Relaxed structures: Im-3m Li(100) on P63/mmc Tl(10-11)

9 cells of Li(100) on 5 of Tl(10-11), with [03-1] along [4-51-3]; the film is strained by +3.6% and −2.0% in the plane and −1.4% along its normal. The learned potential PET-MAD placed the film on the substrate, for up to three pairs of terminations. DFT then relaxed up to 6 Å on each side of the interface, with the rest of the substrate held and the rest of the film rigid, and the same atoms of each slab alone.

The interface (Li63Tl50), relaxed in r2SCAN+rVV10:
113
Lattice="-8.7471 -6.3083 0 8.7471 -6.3083 0 0 0 35.84" pbc="T T F"
Tl 0.016 -11.264 6.594
Tl -5.232 -4.956 6.594
Tl -1.733 -4.956 6.594
Tl 1.766 -4.956 6.594
Tl 5.265 -4.956 6.594
Tl -3.487 -7.955 6.972
Tl 0.012 -7.955 6.972
Tl 3.511 -7.955 6.972
Tl -1.737 -1.647 6.972
Tl 1.762 -1.647 6.972
Tl -1.735 -9.896 9.276
Tl 1.764 -9.896 9.276
Tl -3.484 -3.588 9.276
Tl 0.015 -3.588 9.276
Tl 3.513 -3.588 9.276
Tl -5.25 -6.511 9.665
Tl -1.752 -6.511 9.665
Tl 1.747 -6.511 9.665
Tl 5.246 -6.511 9.665
Tl -0.002 -0.202 9.665
Tl -3.499 -8.491 11.878
Tl 0 -8.491 11.878
Tl 3.499 -8.491 11.878
Tl -1.749 -2.183 11.878
Tl 1.749 -2.183 11.878
Tl -6.998 -5.095 12.321
Tl -3.499 -5.095 12.321
Tl 0 -5.095 12.321
Tl 3.499 -5.095 12.321
Tl 6.998 -5.095 12.321
Tl 5.303 -7.257 14.272
Tl 1.688 -7.112 14.42
Tl 0.093 -0.732 14.492
Tl -5.313 -7.013 14.58
Tl -1.594 -3.7 14.947
Tl -3.585 -9.878 15.032
Tl 0.07 -9.876 15.045
Tl -1.885 -6.966 14.969
Tl -5.106 -3.774 15.057
Tl 1.747 -3.657 15.109
Tl 3.671 -6.103 16.668
Tl 6.825 -5.816 16.669
Tl -7.233 -5.466 17.205
Tl 0.353 -6.54 17.355
Tl -4.372 -7.731 17.564
Tl -0.391 -2.161 17.619
Tl -2.732 -4.407 17.747
Tl -1.516 -9.219 17.797
Tl 3.25 -8.981 17.927
Tl 2.354 -3.703 18.231
Li 5.719 -7.816 18.634
Li 5.003 -4.373 18.712
Li 0.854 -9.314 19.128
Li -2.082 -6.827 19.075
Li -5.046 -5.321 19.06
Li -0.829 -11.998 19.197
Li 1.728 -1.249 19.239
Li 2.679 -6.47 19.282
Li -0.129 -4.456 19.275
Li -4.437 -7.934 20.531
Li -1.667 -9.575 20.734
Li -2.705 -4.444 20.681
Li -0.743 -1.943 20.711
Li 3.391 -8.95 20.792
Li 0.297 -6.941 20.813
Li 1.427 -11.56 20.926
Li 5.224 -6.16 21.013
Li 2.356 -4.051 20.966
Li -2.152 -7.104 22.471
Li 7.698 -5.774 22.507
Li -4.925 -5.252 22.503
Li -0.189 -4.434 22.52
Li 1.788 -1.542 22.484
Li 0.829 -9.265 22.567
Li 2.738 -6.538 22.584
Li 4.76 -3.71 22.652
Li -3.035 -2.284 22.652
Li -1.593 -9.659 24.262
Li 3.266 -8.958 24.262
Li -4.509 -7.556 24.262
Li 0.35 -6.855 24.262
Li 5.21 -6.154 24.262
Li -7.425 -5.453 24.262
Li -2.565 -4.752 24.262
Li 2.294 -4.051 24.262
Li -0.622 -1.949 24.262
Li 0.835 -9.306 25.924
Li -2.081 -7.203 25.924
Li 2.779 -6.502 25.924
Li 7.638 -5.801 25.924
Li -4.997 -5.1 25.924
Li -0.137 -4.399 25.924
Li 4.722 -3.699 25.924
Li -3.053 -2.297 25.924
Li 1.807 -1.596 25.924
Li -1.595 -9.653 27.566
Li 3.265 -8.952 27.566
Li -4.51 -7.55 27.566
Li 0.349 -6.849 27.566
Li 5.209 -6.148 27.566
Li -7.426 -5.447 27.566
Li -2.567 -4.747 27.566
Li 2.293 -4.046 27.566
Li -0.623 -1.943 27.566
Li 0.833 -9.302 29.39
Li -2.083 -7.199 29.39
Li 2.776 -6.498 29.39
Li 7.636 -5.797 29.39
Li -4.999 -5.096 29.39
Li -0.139 -4.395 29.39
Li 4.72 -3.694 29.39
Li -3.055 -2.292 29.39
Li 1.805 -1.591 29.39

The strained slab of Im-3m Li(100) alone (Li63), relaxed in r2SCAN+rVV10:
63
Lattice="-8.7471 -6.3083 0 8.7471 -6.3083 0 0 0 24" pbc="T T F"
Li 0.833 -9.328 6.871
Li -2.082 -7.225 6.871
Li 2.777 -6.524 6.871
Li 7.637 -5.823 6.871
Li -4.998 -5.122 6.871
Li -0.139 -4.421 6.871
Li 4.721 -3.72 6.871
Li -3.054 -2.318 6.871
Li 1.805 -1.617 6.871
Li -1.594 -9.68 8.695
Li 3.265 -8.979 8.695
Li -4.51 -7.577 8.695
Li 0.349 -6.876 8.695
Li 5.209 -6.175 8.695
Li -7.426 -5.474 8.695
Li -2.566 -4.773 8.695
Li 2.293 -4.072 8.695
Li -0.623 -1.97 8.695
Li 0.836 -9.332 10.338
Li -2.08 -7.23 10.338
Li 2.779 -6.529 10.338
Li 7.639 -5.828 10.338
Li -4.996 -5.127 10.338
Li -0.136 -4.426 10.338
Li 4.723 -3.725 10.338
Li -3.052 -2.323 10.338
Li 1.808 -1.622 10.338
Li -1.593 -9.685 12.002
Li 3.266 -8.984 12.002
Li -4.509 -7.582 12.002
Li 0.351 -6.881 12.002
Li 5.21 -6.181 12.002
Li -7.425 -5.48 12.002
Li -2.565 -4.779 12.002
Li 2.294 -4.078 12.002
Li -0.621 -1.975 12.002
Li 0.835 -9.332 13.663
Li -2.081 -7.229 13.663
Li 2.779 -6.529 13.663
Li 7.638 -5.828 13.663
Li -4.996 -5.127 13.663
Li -0.137 -4.426 13.663
Li 4.723 -3.725 13.663
Li -3.053 -2.323 13.663
Li 1.807 -1.622 13.663
Li -1.595 -9.679 15.305
Li 3.265 -8.979 15.305
Li -4.51 -7.577 15.305
Li 0.349 -6.876 15.305
Li 5.209 -6.175 15.305
Li -7.426 -5.474 15.305
Li -2.566 -4.773 15.305
Li 2.293 -4.072 15.305
Li -0.623 -1.969 15.305
Li 0.833 -9.328 17.129
Li -2.083 -7.225 17.129
Li 2.777 -6.524 17.129
Li 7.636 -5.823 17.129
Li -4.998 -5.122 17.129
Li -0.139 -4.422 17.129
Li 4.721 -3.721 17.129
Li -3.055 -2.319 17.129
Li 1.805 -1.618 17.129
